Relaxed structures: P63mc BeO(10-10) on Pnma BeAl2O4(100)

2 cells of BeO(10-10) on 1 of BeAl2O4(100), with [0001] along [001]; the film is strained by +1.5% and +1.1% in the plane and −0.5% along its normal. The learned potential PET-MAD placed the film on the substrate, for up to three pairs of terminations. DFT then relaxed up to 6 Å on each side of the interface, with the rest of the substrate held and the rest of the film rigid, and the same atoms of each slab alone.

The interface (16 Al, 36 Be and 60 O atoms), relaxed in r2SCAN+rVV10:
112
Lattice="4.4146 0 0 0 5.4603 0 0 0 48" pbc="T T F"
O 3.308 0.085 7.313
O 3.307 2.645 7.313
Al 2.491 4.096 7.328
Be 2.554 1.365 7.884
O 1.054 1.364 8.15
O 1.066 4.095 8.25
Al 0.044 0.066 8.86
Al 0.044 2.663 8.86
O 3.315 1.365 9.518
O 3.457 4.095 9.669
Be 1.917 4.094 9.892
O 1.133 2.83 10.448
O 1.133 5.359 10.448
Al 2.197 1.364 10.997
Al 4.389 4.095 11.441
O 3.34 0.083 12.036
O 3.34 2.647 12.036
O 1.267 1.365 12.72
Be 4.123 1.365 12.696
O 1.067 4.095 12.938
Al 2.207 0 13.567
Al 2.207 2.73 13.567
O 3.348 1.365 14.197
Be 0.291 4.095 14.438
O 3.148 4.095 14.415
O 1.075 2.813 15.099
O 1.075 5.377 15.099
Al 0.022 1.365 15.7
Al 2.23 4.095 16.123
O 3.282 0.083 16.724
O 3.282 2.647 16.724
O 0.941 1.365 17.409
Be 2.499 1.365 17.385
O 1.141 4.095 17.627
Al 0 0 18.256
Al 0 2.73 18.256
O 3.274 1.365 18.885
Be 1.916 4.095 19.127
O 3.474 4.095 19.104
O 1.133 2.813 19.788
O 1.133 5.377 19.788
Al 2.185 1.365 20.389
Al 4.393 4.096 20.824
O 3.343 0.092 21.385
O 3.343 2.639 21.385
Be 4.128 1.365 22.012
O 1.268 1.365 22.115
O 1.071 4.096 22.366
Al 2.237 2.766 22.95
Al 2.237 5.425 22.95
O 3.312 1.365 23.527
O 3.215 4.096 23.694
Be 0.319 4.096 23.886
O 1.075 2.734 24.546
O 1.075 5.458 24.546
Al 4.336 1.366 24.927
Be 1.748 2.78 26.038
Be 1.748 5.412 26.038
O 3.362 0.094 26.171
O 3.362 2.638 26.171
O 1.087 1.366 26.822
O 1.171 4.096 26.85
Be 3.915 4.096 26.809
Be 3.803 1.366 27.081
Be 1.628 1.366 28.434
Be 1.671 4.096 28.407
O 3.335 4.096 28.425
O 3.288 1.366 28.538
O 1.104 2.734 29.191
Be 3.856 2.755 29.225
Be 3.856 5.437 29.225
O 1.104 5.459 29.191
Be 1.648 0.002 30.757
O 3.312 0 30.763
Be 1.648 2.732 30.757
O 3.312 2.73 30.763
O 1.104 1.365 31.522
Be 3.855 1.367 31.528
O 1.104 4.096 31.522
Be 3.855 4.097 31.528
Be 1.648 1.367 33.073
O 3.312 1.365 33.079
Be 1.648 4.098 33.073
O 3.312 4.095 33.079
O 1.104 0 33.838
Be 3.855 0.002 33.844
O 1.104 2.73 33.838
Be 3.855 2.732 33.844
Be 1.648 0.002 35.389
O 3.312 0 35.395
Be 1.648 2.732 35.389
O 3.312 2.73 35.395
O 1.104 1.365 36.153
Be 3.855 1.367 36.159
O 1.104 4.096 36.153
Be 3.855 4.097 36.159
Be 1.634 1.367 37.713
O 3.307 1.366 37.715
Be 1.634 4.097 37.713
O 3.307 4.096 37.715
O 1.097 0.001 38.448
Be 3.868 0.001 38.427
O 1.097 2.732 38.448
Be 3.868 2.732 38.427
Be 1.626 0.003 40.105
O 3.306 0.001 40.056
Be 1.626 2.733 40.105
O 3.306 2.731 40.056
Be 3.993 1.367 40.507
Be 3.993 4.097 40.507
O 1.069 1.367 40.717
O 1.069 4.098 40.717

The strained slab of P63mc BeO(10-10) alone (28 Be and 28 O atoms), relaxed in r2SCAN+rVV10:
56
Lattice="4.4146 0 0 0 5.4603 0 0 0 28" pbc="T T F"
O 3.278 0.003 6.732
O 3.278 2.733 6.731
Be 1.789 0.003 6.933
Be 1.789 2.733 6.933
Be 3.836 1.368 7.335
Be 3.836 4.098 7.335
O 1.104 1.368 7.39
O 1.104 4.098 7.39
Be 1.66 1.368 9.022
O 3.305 1.368 9.006
Be 1.66 4.098 9.022
O 3.305 4.098 9.005
O 1.102 0.003 9.739
Be 3.839 0.003 9.739
O 1.102 2.733 9.739
Be 3.839 2.733 9.739
Be 1.646 0.004 11.298
O 3.311 0.002 11.304
Be 1.646 2.735 11.298
O 3.311 2.732 11.304
O 1.103 1.367 12.062
Be 3.854 1.369 12.068
O 1.103 4.098 12.062
Be 3.854 4.099 12.068
Be 1.646 1.369 13.613
O 3.311 1.367 13.62
Be 1.646 4.1 13.613
O 3.311 4.097 13.62
O 1.103 0.002 14.378
Be 3.854 0.004 14.384
O 1.103 2.733 14.378
Be 3.854 2.734 14.384
Be 1.646 0.004 15.929
O 3.311 0.002 15.936
Be 1.646 2.735 15.929
O 3.311 2.732 15.936
O 1.103 1.367 16.694
Be 3.854 1.369 16.7
O 1.103 4.098 16.694
Be 3.854 4.099 16.7
Be 1.632 1.369 18.253
O 3.306 1.368 18.256
Be 1.632 4.099 18.253
O 3.306 4.098 18.256
O 1.096 0.003 18.989
Be 3.866 0.004 18.968
O 1.096 2.734 18.989
Be 3.866 2.734 18.968
Be 1.625 0.005 20.646
O 3.305 0.003 20.596
Be 1.625 2.735 20.646
O 3.305 2.733 20.596
Be 3.991 1.369 21.048
Be 3.991 4.099 21.048
O 1.068 1.37 21.257
O 1.068 4.1 21.257
